Relaxed structures from a DFT study of these cases:
- Sn on Ga's site with added H near the interface of amorphous HfO2 on amorphous InGaZnO4
- Sn on Ga's site near the interface of amorphous HfO2 on amorphous InGaZnO4

They can include metastable forms and reference structures, such as a clean host or a free molecule. Learned potentials proposed many of the starting structures, and made any amorphous part.

A periodic cell (Ga19Hf40In20O160SnZn20, charge +1), relaxed in r2SCAN:
260
Lattice="11 0 0 0 11 0 0 0 26.3517" pbc="T T T"
O 7.889 1.038 0.04
O 6.065 8.402 0.073
In 1.722 9.333 0.216
O 4.38 5.717 0.429
O 5.187 0.095 0.469
Ga 0.877 4.349 0.712
O 3.437 8.282 0.664
In 9.535 2.166 0.879
O 10.391 5.615 0.885
Zn 5.23 2.033 0.982
O 0.21 7.982 1.11
O 7.63 9.777 1.52
Zn 6.99 7.511 1.563
O 7.19 5.437 1.666
In 4.844 9.575 1.816
In 9.7 9.572 1.847
O 0.749 10.308 1.844
In 1.892 1.054 1.906
O 0.764 2.854 1.983
O 1.848 5.376 1.984
Zn 7.259 0.594 2.05
O 3.668 2.167 2.199
Ga 8.999 5.522 2.227
In 3.635 6.619 2.185
O 6.622 2.427 2.344
O 8.789 7.465 2.302
Ga 0.65 6.781 2.459
O 9.246 0.875 2.642
O 9.231 3.674 2.633
Zn 6.18 4.222 2.845
O 5.369 7.753 2.759
O 3.209 10.454 2.833
Zn 2.953 3.793 2.881
O 1.985 7.831 3.134
O 5.856 10.862 3.411
O 4.519 4.906 3.458
O 10.466 5.943 3.639
Ga 1.621 9.623 3.568
Zn 4.244 0.948 3.704
Zn 8.136 2.457 3.812
In 0.108 3.859 3.781
O 10.331 9.306 3.921
O 1.226 0.627 4.088
O 7.682 5.979 4.511
In 9.126 7.613 4.505
In 10.189 0.394 4.577
O 2.004 4.004 4.58
In 5.809 7.159 4.712
Ga 6.834 10.374 4.86
O 6.793 3.253 5.037
O 3.7 6.848 4.966
O 7.284 8.643 5.006
O 8.168 0.672 5.231
O 10.215 2.638 5.188
O 3.753 1.724 5.393
O 2.067 9.447 5.441
In 3.659 4.82 5.531
Ga 7.282 4.804 5.873
In 2.021 0.642 6.071
Zn 5.434 2.181 6.056
Ga 3.014 8.033 6.139
O 5.656 5.596 6.303
O 5.99 0.087 6.371
O 9.914 7.538 6.469
O 10.957 10.757 6.485
Zn 0.394 8.812 6.726
O 4.747 8.5 6.777
Ga 10.648 3.064 6.926
Ga 7.737 1.007 7.068
O 0.085 4.778 7.402
O 8.353 4.9 7.378
O 1.824 7.451 7.404
O 3.285 4.476 7.549
Ga 4.867 10.174 7.501
O 1.006 1.929 7.613
Ga 9.774 6.107 7.565
O 9.198 2.178 7.748
O 6.464 2.275 7.703
Zn 5.568 6.959 7.697
O 3.137 10.77 7.718
Zn 1.751 5.612 8.046
O 8.433 10.625 8.083
In 10.393 0.407 8.415
O 7.203 7.245 8.674
O 0.581 9.551 8.823
In 7.833 3.483 8.917
O 5.709 10.461 9.126
Zn 2.035 2.266 9.164
Ga 4.204 4.535 9.217
O 4.509 6.433 9.22
In 7.639 9.145 9.215
Ga 2.336 10.017 9.223
O 10.258 6.682 9.312
Zn 5.522 1.505 9.425
O 3.931 2.69 9.567
O 6.1 4.455 9.979
O 3.596 8.885 9.966
O 2.38 5.373 10.055
Ga 10.915 8.324 10.053
O 2.242 0.438 10.345
O 7.217 1.961 10.262
O 10.152 0.922 10.39
In 6.33 6.545 10.546
Ga 3.13 7.09 10.496
O 9.066 3.966 10.572
O 9.3 9.037 10.589
Ga 9.642 5.697 10.769
O 1.366 2.757 10.947
O 6.558 8.72 11.04
O 1.403 7.89 11.058
Sn 4.954 9.896 11.091
In 8.385 0.678 11.361
O 5.105 0.835 11.417
Zn 0.685 0.594 11.571
In 3.365 1.934 11.622
Ga 1.689 4.437 11.615
O 8.189 6.435 11.604
Zn 6.747 3.32 11.701
O 4.52 6.775 11.807
O 0.018 5.248 11.901
O 3.458 3.992 12.174
In 9.881 3.243 12.459
In 8.612 8.453 12.539
O 0.263 9.921 12.546
O 7.936 2.181 12.875
Ga 4.452 5.31 12.886
O 4.332 9.451 12.916
O 7.881 10.485 12.935
Ga 1.06 8.301 12.956
O 6.163 4.552 13.099
O 10.761 1.528 13.166
O 2.607 1.011 13.326
O 2.037 6.696 13.442
O 10.398 7.48 13.374
O 1.124 3.887 13.592
Zn 7.761 5.773 13.693
O 7.286 7.622 13.848
Zn 5.642 8.404 13.803
O 9.395 4.608 13.972
Zn 10.314 10.696 13.969
Hf 0.243 5.723 14.141
Zn 3.233 10.355 14.216
Hf 1.389 2.111 14.493
Hf 7.346 0.955 14.573
O 4.298 5.588 14.716
O 1.867 8.873 14.72
O 5.587 2.254 15.039
Hf 3.021 7.183 15.29
O 8.906 10.863 15.289
Hf 5.65 4.232 15.389
O 0.598 0.299 15.51
O 4.729 8.284 15.494
O 7.347 5.144 15.628
O 8.354 2.332 15.701
O 6.028 10.821 15.706
O 1.663 5.692 15.812
O 2.828 2.632 15.857
O 0.007 2.772 15.917
O 10.203 5.978 15.917
O 3.226 10.796 16.1
Hf 9.18 4.241 16.176
Hf 9.898 1.138 16.532
Hf 4.5 1.251 16.532
Hf 1.274 9.728 16.721
O 7.536 7.818 16.903
Hf 5.996 9.108 16.987
O 10.794 8.232 17.103
O 2.398 7.86 17.15
O 5.374 4.308 17.323
Hf 0.6 6.394 17.441
Hf 1.745 3.316 17.518
O 10.882 4.31 17.669
O 10.328 10.566 17.762
O 8.304 4.585 17.949
O 5.863 1.506 18.013
O 5.158 7.492 18.03
Hf 6.77 6.095 18.133
Hf 9.006 8.667 18.113
O 9.283 1.919 18.297
O 3.455 2.265 18.274
O 7.549 10.085 18.273
O 2.111 10.24 18.399
O 4.91 10.043 18.521
O 2.112 5.121 18.552
O 0.982 1.927 18.675
Hf 3.526 8.505 19.023
Hf 5.219 3.234 19.153
O 8.132 7.148 19.24
Hf 9.804 3.709 19.29
O 10.587 6.156 19.313
Hf 9.834 0.379 19.643
Hf 6.287 0.26 19.689
Hf 2.579 0.815 19.699
O 5.838 5.281 19.701
O 1.667 7.752 19.698
O 9.996 9.072 19.899
O 6.837 2.502 20.171
O 4.567 1.275 20.374
Hf 1.377 5.752 20.367
O 8.642 4.726 20.535
O 2.999 9.917 20.623
O 8.142 0.049 20.685
O 0.589 0.172 20.661
O 0.398 4.031 20.709
O 4.259 7.605 20.679
O 9.733 2.141 20.76
O 4.158 3.833 20.785
Hf 9.258 6.619 20.934
Hf 0.811 9.104 21.04
O 2.283 2.016 21.367
O 5.997 9.95 21.436
Hf 4.668 5.724 21.575
Hf 7.497 3.558 21.748
O 0.151 7.033 21.744
O 7.935 7.825 21.843
Hf 0.401 2.249 21.882
O 2.538 5.92 21.98
Hf 4.124 2.337 22.318
O 6.508 5.231 22.278
Hf 4.194 9.225 22.26
Hf 7.915 9.779 22.323
O 10.093 9.574 22.526
O 2.092 8.676 22.602
O 4.025 0.228 22.836
O 6.154 2.416 22.881
O 8.948 5.634 22.86
O 5.1 7.402 23.101
O 8.706 2.909 23.24
O 4.156 4.292 23.203
Hf 1.531 6.954 23.447
O 0.625 0.822 23.452
O 0.409 3.409 23.524
Hf 7.245 6.746 23.562
O 8.517 0.143 23.941
O 7.284 8.788 24.07
O 3.264 2.128 24.293
Hf 9.694 4.414 24.343
Hf 10.391 10.429 24.345
O 3.955 9.271 24.512
O 6.119 0.306 24.566
Hf 7.32 1.983 24.566
O 0.087 6.022 24.593
O 2.95 6.332 24.695
Hf 4.123 0.246 24.863
O 5.892 5.839 24.877
O 0.605 8.634 24.868
Hf 1.205 2.064 25.009
Hf 4.005 4.346 25.169
O 8.481 6.361 25.26
Hf 4.573 7.416 25.311
O 8.248 3.592 25.611
O 5.574 3.069 25.723
Hf 7.27 10.018 25.766
O 10.786 0.806 25.907
O 10.747 3.347 25.925
Hf 10.154 7.283 25.855
O 9.298 9.265 25.881
O 2.265 3.691 26.011
O 2.38 0.399 26.113
Zn 6.861 4.827 26.221

A periodic cell (Ga19Hf40In20O160SnZn20, charge +1), relaxed in r2SCAN:
260
Lattice="11 0 0 0 11 0 0 0 26.3517" pbc="T T T"
O 7.865 1.057 0.068
O 6.038 8.412 0.124
In 1.714 9.331 0.234
O 4.375 5.71 0.439
O 5.176 0.099 0.479
Ga 0.869 4.352 0.714
O 3.424 8.278 0.674
In 9.526 2.172 0.878
O 10.383 5.617 0.882
Zn 5.225 2.038 0.992
O 0.196 7.977 1.137
O 7.622 9.793 1.549
Zn 6.95 7.494 1.598
O 7.167 5.434 1.684
In 4.838 9.575 1.828
In 1.882 1.057 1.896
In 9.686 9.556 1.862
O 0.738 10.306 1.866
O 0.749 2.852 1.979
O 1.828 5.37 2.013
Zn 7.251 0.609 2.08
O 3.652 2.177 2.207
Ga 8.989 5.526 2.204
In 3.622 6.609 2.18
O 8.754 7.457 2.324
O 6.593 2.433 2.373
Ga 0.643 6.789 2.493
O 9.22 3.688 2.613
O 9.229 0.909 2.672
O 5.328 7.749 2.803
O 3.205 10.469 2.841
Zn 2.948 3.797 2.913
Zn 6.17 4.226 2.889
O 1.99 7.831 3.158
O 5.842 10.865 3.431
O 4.505 4.906 3.504
O 10.441 5.946 3.649
Ga 1.63 9.632 3.571
Zn 4.242 0.972 3.709
Zn 8.152 2.475 3.817
In 0.091 3.864 3.764
O 10.284 9.302 3.938
O 1.214 0.631 4.095
In 9.072 7.606 4.521
In 10.176 0.387 4.582
O 1.974 3.972 4.61
O 7.608 5.982 4.573
In 5.744 7.128 4.756
Ga 6.812 10.36 4.88
O 6.807 3.249 5.049
O 3.648 6.778 5.048
O 7.229 8.623 5.032
O 10.172 2.661 5.168
O 8.165 0.633 5.266
O 3.759 1.759 5.412
O 2.048 9.448 5.444
In 3.616 4.748 5.6
Ga 7.244 4.792 5.93
In 2.012 0.652 6.066
Zn 5.472 2.153 6.057
Ga 2.967 8.023 6.152
O 5.966 0.087 6.385
O 5.59 5.519 6.404
O 9.896 7.546 6.47
O 10.945 10.774 6.505
Zn 0.351 8.835 6.737
O 4.71 8.493 6.77
Ga 10.651 3.097 6.891
Ga 7.77 0.995 7.089
O 0.083 4.799 7.431
O 8.349 4.924 7.408
O 1.784 7.479 7.436
Ga 4.809 10.18 7.482
O 1.031 1.977 7.559
Ga 9.771 6.132 7.589
O 9.239 2.185 7.741
O 6.52 2.285 7.703
O 3.186 4.352 7.662
Zn 5.53 6.984 7.731
O 3.079 10.77 7.729
Zn 1.728 5.673 8.138
O 8.435 10.656 8.173
In 10.426 0.458 8.436
O 7.154 7.309 8.707
Zn 2.216 2.723 8.838
In 7.905 3.468 8.939
O 0.557 9.591 8.871
O 5.628 10.479 9.11
Ga 4.395 4.465 9.207
Ga 2.337 9.924 9.221
O 4.53 6.318 9.256
O 10.239 6.74 9.336
In 7.541 9.211 9.3
Zn 5.662 1.458 9.429
O 4.077 2.637 9.495
O 3.636 8.72 9.792
O 6.202 4.424 10.014
O 2.274 5.423 10.078
Ga 10.872 8.385 10.118
O 7.364 1.888 10.256
O 10.302 0.918 10.427
Ga 3.11 7.054 10.527
O 2.645 0.042 10.643
O 9.144 3.965 10.55
In 6.34 6.575 10.572
O 1.544 2.674 10.731
O 9.241 9.097 10.655
Ga 9.67 5.705 10.777
Sn 4.719 9.985 11.031
O 1.396 7.946 11.077
O 6.403 8.797 11.082
In 8.519 0.586 11.372
O 5.247 0.868 11.481
In 3.454 1.914 11.53
Zn 0.861 0.581 11.581
Ga 1.688 4.345 11.565
O 8.205 6.443 11.601
Zn 6.73 3.182 11.721
O 0.029 5.195 11.901
O 4.535 6.756 11.855
O 3.52 3.982 12.021
In 9.839 3.226 12.462
In 8.616 8.431 12.621
O 0.299 9.954 12.567
O 4.142 9.396 12.825
O 7.981 2.127 12.879
Ga 4.47 5.235 12.877
Ga 1.076 8.334 12.975
O 8.098 10.479 13.034
O 10.844 1.572 13.141
O 6.178 4.483 13.09
O 2.671 1.053 13.29
O 10.414 7.465 13.348
O 1.248 3.904 13.522
O 2.03 6.713 13.457
Zn 5.491 8.236 13.484
Zn 7.747 5.742 13.664
O 7.183 7.577 13.802
O 9.41 4.608 13.966
Zn 10.339 10.757 13.969
Hf 0.265 5.702 14.113
Zn 3.216 10.363 14.198
Hf 1.47 2.14 14.465
Hf 7.452 0.958 14.629
O 4.274 5.53 14.694
O 1.845 8.87 14.755
O 5.685 2.26 15.062
Hf 2.992 7.143 15.282
O 4.708 8.23 15.311
Hf 5.669 4.234 15.399
O 9.019 10.903 15.387
O 0.709 0.338 15.515
O 7.354 5.18 15.614
O 8.46 2.364 15.71
O 6.12 10.83 15.72
O 2.918 2.649 15.83
O 1.667 5.635 15.825
O 0.112 2.831 15.888
O 10.222 6.017 15.883
O 3.377 10.75 16.081
Hf 9.191 4.284 16.18
Hf 4.55 1.281 16.526
Hf 10.038 1.192 16.581
Hf 1.284 9.735 16.736
Hf 5.832 9.052 16.781
O 7.506 8.055 16.923
O 2.384 7.855 17.138
O 10.79 8.259 17.131
O 5.395 4.29 17.331
Hf 0.592 6.41 17.439
Hf 1.781 3.375 17.466
O 10.882 4.34 17.646
O 10.484 10.613 17.813
O 8.302 4.648 17.938
O 5.072 7.412 17.9
O 5.861 1.478 18.04
Hf 9.031 8.763 18.14
Hf 6.735 6.125 18.163
O 9.327 1.994 18.297
O 3.477 2.298 18.258
O 2.247 10.26 18.354
O 5.102 9.926 18.53
O 1.031 1.965 18.593
O 2.108 5.158 18.551
O 7.954 10.412 18.558
Hf 3.537 8.506 19.017
Hf 5.217 3.224 19.156
O 8.104 7.203 19.206
Hf 9.815 3.796 19.3
O 10.579 6.139 19.31
Hf 9.658 0.429 19.641
Hf 2.553 0.852 19.671
O 5.829 5.305 19.703
O 1.659 7.783 19.693
Hf 6.306 0.256 19.754
O 9.975 8.954 19.971
O 6.84 2.515 20.168
O 4.553 1.28 20.368
Hf 1.376 5.776 20.372
O 8.619 4.794 20.531
O 0.507 0.186 20.603
O 2.989 9.937 20.616
O 0.419 4.036 20.704
O 4.26 7.605 20.66
O 9.682 2.215 20.757
O 4.159 3.836 20.787
O 8.103 0.175 20.926
Hf 9.252 6.702 20.914
Hf 0.789 9.137 21.04
O 2.261 2.006 21.369
O 5.977 9.931 21.45
Hf 4.667 5.726 21.59
Hf 7.531 3.551 21.741
O 0.154 7.03 21.749
Hf 0.372 2.244 21.868
O 7.9 7.836 21.866
O 2.542 5.936 21.984
Hf 4.116 2.339 22.316
O 6.506 5.212 22.286
Hf 4.173 9.233 22.255
Hf 7.889 9.786 22.4
O 2.072 8.695 22.604
O 10.065 9.562 22.571
O 4.018 0.233 22.841
O 6.152 2.426 22.878
O 8.95 5.644 22.859
O 5.079 7.393 23.095
O 4.143 4.294 23.207
O 8.707 2.9 23.259
Hf 1.527 6.965 23.447
O 0.6 0.822 23.45
O 0.401 3.406 23.514
Hf 7.245 6.729 23.563
O 8.504 0.125 24.019
O 7.244 8.767 24.126
O 3.251 2.13 24.297
Hf 9.684 4.427 24.344
Hf 10.39 10.426 24.372
O 3.952 9.274 24.513
O 6.11 0.31 24.574
Hf 7.305 1.993 24.575
O 0.09 6.028 24.597
O 2.947 6.344 24.706
Hf 4.114 0.249 24.868
O 5.886 5.847 24.887
O 0.602 8.638 24.89
Hf 1.191 2.075 24.996
Hf 3.992 4.352 25.171
O 8.485 6.356 25.264
Hf 4.574 7.426 25.308
O 8.234 3.605 25.616
O 5.561 3.073 25.728
Hf 7.26 10.029 25.798
O 10.786 0.818 25.924
O 10.739 3.357 25.92
Hf 10.152 7.281 25.863
O 9.292 9.26 25.916
O 2.254 3.697 26.014
O 2.372 0.394 26.12
Zn 6.837 4.821 26.237

A periodic cell (Ga19Hf40In20O160SnZn20, charge +1), relaxed in HSE06:
260
Lattice="11 0 0 0 11 0 0 0 26.3517" pbc="T T T"
O 7.889 1.079 0.067
O 6.045 8.428 0.121
In 1.71 9.338 0.239
O 4.363 5.73 0.426
O 5.186 0.104 0.489
Ga 0.863 4.34 0.713
O 3.421 8.295 0.662
In 9.561 2.135 0.893
O 10.396 5.62 0.868
Zn 5.222 2.04 1
O 0.186 7.978 1.136
O 7.667 9.799 1.524
Zn 6.947 7.473 1.58
O 7.177 5.42 1.666
In 4.843 9.571 1.814
In 1.888 1.046 1.903
In 9.696 9.514 1.869
O 0.74 10.297 1.873
O 0.759 2.841 1.982
O 1.832 5.367 1.998
Zn 7.26 0.603 2.076
O 3.64 2.168 2.215
Ga 8.999 5.515 2.183
In 3.615 6.617 2.156
O 8.746 7.436 2.328
O 6.576 2.422 2.398
Ga 0.642 6.777 2.479
O 9.236 3.687 2.598
O 9.225 0.931 2.696
O 5.32 7.742 2.781
O 3.214 10.459 2.825
Zn 2.955 3.801 2.909
Zn 6.174 4.229 2.882
O 1.989 7.824 3.133
O 5.859 10.835 3.426
O 4.507 4.918 3.498
O 10.448 5.931 3.632
Ga 1.658 9.625 3.561
Zn 4.258 0.953 3.7
Zn 8.162 2.477 3.808
In 0.095 3.857 3.762
O 10.236 9.288 3.936
O 1.211 0.6 4.099
In 9.053 7.584 4.517
In 10.176 0.362 4.582
O 1.979 3.985 4.601
O 7.599 5.961 4.569
In 5.743 7.103 4.721
Ga 6.816 10.335 4.884
O 3.661 6.796 5.041
O 7.208 8.592 5.021
O 6.825 3.229 5.068
O 10.194 2.65 5.162
O 8.177 0.589 5.284
O 3.768 1.699 5.416
O 2.046 9.431 5.429
In 3.599 4.786 5.588
Ga 7.235 4.782 5.933
In 2.012 0.625 6.062
Zn 5.481 2.127 6.056
Ga 2.973 8.027 6.156
O 5.974 0.062 6.387
O 5.585 5.522 6.385
O 9.89 7.503 6.452
O 10.946 10.751 6.503
Zn 0.342 8.803 6.72
O 4.697 8.493 6.786
Ga 10.659 3.063 6.89
Ga 7.77 0.968 7.093
O 0.078 4.766 7.433
O 8.338 4.905 7.413
O 1.777 7.45 7.404
O 1.04 1.95 7.549
Ga 4.806 10.175 7.485
O 3.201 4.356 7.638
Ga 9.771 6.099 7.582
O 9.246 2.161 7.743
O 6.528 2.256 7.711
Zn 5.525 6.983 7.724
O 3.07 10.742 7.723
Zn 1.727 5.653 8.135
O 8.428 10.637 8.186
In 10.416 0.419 8.425
O 7.131 7.323 8.717
Zn 2.216 2.701 8.838
In 7.911 3.442 8.934
O 0.557 9.561 8.865
O 5.618 10.467 9.111
Ga 4.41 4.461 9.177
O 4.522 6.309 9.25
Ga 2.329 9.916 9.222
O 10.223 6.7 9.333
In 7.537 9.206 9.319
Zn 5.656 1.449 9.444
O 4.075 2.651 9.494
O 3.619 8.716 9.811
O 6.21 4.43 9.986
O 2.262 5.422 10.08
Ga 10.87 8.347 10.099
O 7.356 1.889 10.267
O 10.297 0.876 10.407
Ga 3.107 7.041 10.53
O 2.631 0.044 10.63
O 9.091 3.95 10.595
In 6.328 6.578 10.562
O 9.245 9.05 10.642
O 1.545 2.674 10.726
Ga 9.64 5.688 10.785
Sn 4.711 9.976 11.025
O 1.385 7.93 11.073
O 6.389 8.8 11.078
In 8.533 0.632 11.385
O 5.213 0.853 11.46
In 3.442 1.914 11.523
Zn 0.853 0.566 11.576
Ga 1.679 4.34 11.557
O 8.181 6.441 11.596
Zn 6.777 3.24 11.709
O 4.531 6.736 11.841
O 0.012 5.179 11.893
O 3.495 3.97 12.051
In 9.846 3.246 12.503
In 8.627 8.439 12.602
O 0.3 9.949 12.576
O 4.154 9.404 12.821
O 7.984 2.143 12.888
Ga 4.461 5.229 12.876
Ga 1.064 8.328 12.966
O 8.13 10.492 13.015
O 10.836 1.578 13.133
O 6.172 4.498 13.099
O 2.66 1.063 13.279
O 10.408 7.463 13.338
O 1.214 3.902 13.527
O 2.022 6.72 13.457
Zn 5.51 8.269 13.499
Zn 7.736 5.771 13.679
O 7.207 7.615 13.796
O 9.405 4.627 13.978
Zn 10.328 10.763 13.965
Hf 0.265 5.71 14.113
Zn 3.203 10.369 14.183
Hf 1.464 2.138 14.466
Hf 7.449 0.974 14.634
O 4.272 5.537 14.692
O 1.843 8.871 14.754
O 5.684 2.271 15.082
Hf 2.992 7.156 15.277
O 4.716 8.231 15.318
Hf 5.666 4.246 15.405
O 9.003 10.916 15.387
O 0.698 0.34 15.507
O 7.351 5.186 15.619
O 8.464 2.374 15.708
O 6.113 10.838 15.717
O 2.908 2.647 15.832
O 1.667 5.657 15.818
O 0.118 2.825 15.899
O 10.228 6.019 15.886
O 3.364 10.765 16.069
Hf 9.188 4.295 16.183
Hf 4.548 1.28 16.532
Hf 10.033 1.192 16.577
Hf 1.296 9.741 16.734
Hf 5.843 9.053 16.786
O 7.513 8.055 16.938
O 2.392 7.865 17.136
O 10.801 8.263 17.135
O 5.404 4.307 17.337
Hf 0.597 6.412 17.434
Hf 1.78 3.371 17.469
O 10.883 4.343 17.646
O 10.493 10.617 17.8
O 8.308 4.654 17.94
O 5.089 7.425 17.909
O 5.864 1.486 18.045
Hf 9.043 8.765 18.142
Hf 6.744 6.13 18.177
O 9.338 1.987 18.295
O 3.484 2.302 18.253
O 2.259 10.264 18.355
O 2.102 5.162 18.544
O 5.107 9.937 18.52
O 1.045 1.977 18.614
O 7.963 10.412 18.556
Hf 3.545 8.515 19.022
Hf 5.224 3.226 19.158
O 8.123 7.209 19.217
Hf 9.826 3.78 19.297
O 10.588 6.15 19.311
Hf 9.677 0.412 19.641
Hf 2.562 0.855 19.676
O 5.836 5.307 19.709
O 1.672 7.786 19.694
Hf 6.318 0.264 19.751
O 9.991 9.009 19.961
O 6.84 2.519 20.179
O 4.56 1.285 20.366
Hf 1.375 5.781 20.365
O 8.63 4.779 20.524
O 0.533 0.19 20.606
O 3 9.939 20.615
O 9.715 2.198 20.74
O 0.418 4.043 20.708
O 4.265 7.611 20.663
O 4.176 3.838 20.793
O 8.112 0.176 20.92
Hf 9.257 6.679 20.916
Hf 0.803 9.141 21.035
O 2.275 2.012 21.374
O 5.993 9.933 21.444
Hf 4.667 5.731 21.595
Hf 7.524 3.569 21.747
O 0.159 7.038 21.739
Hf 0.385 2.243 21.865
O 7.929 7.835 21.873
O 2.542 5.937 21.976
Hf 4.126 2.341 22.318
O 6.505 5.229 22.288
Hf 4.188 9.238 22.251
Hf 7.903 9.786 22.391
O 2.081 8.696 22.599
O 10.075 9.568 22.573
O 4.04 0.24 22.846
O 8.943 5.627 22.848
O 6.162 2.442 22.89
O 5.085 7.402 23.091
O 8.722 2.893 23.233
O 4.143 4.294 23.207
Hf 1.537 6.969 23.435
O 0.603 0.827 23.453
O 0.404 3.398 23.519
Hf 7.248 6.739 23.562
O 8.51 0.125 24.019
O 7.246 8.78 24.116
O 3.252 2.125 24.3
Hf 9.691 4.423 24.328
Hf 10.399 10.425 24.37
O 3.969 9.283 24.501
O 6.119 0.327 24.592
Hf 7.328 1.995 24.563
O 0.097 6.031 24.576
O 2.956 6.356 24.693
Hf 4.125 0.252 24.871
O 5.89 5.869 24.89
O 0.62 8.644 24.895
Hf 1.196 2.074 24.994
Hf 3.982 4.367 25.167
O 8.503 6.377 25.242
Hf 4.578 7.441 25.302
O 8.219 3.626 25.559
O 5.543 3.101 25.752
Hf 10.166 7.283 25.844
Hf 7.282 10.037 25.79
O 10.805 0.807 25.925
O 10.724 3.341 25.927
O 9.306 9.254 25.891
O 2.242 3.706 26
O 2.381 0.386 26.128
Zn 6.821 4.802 26.224
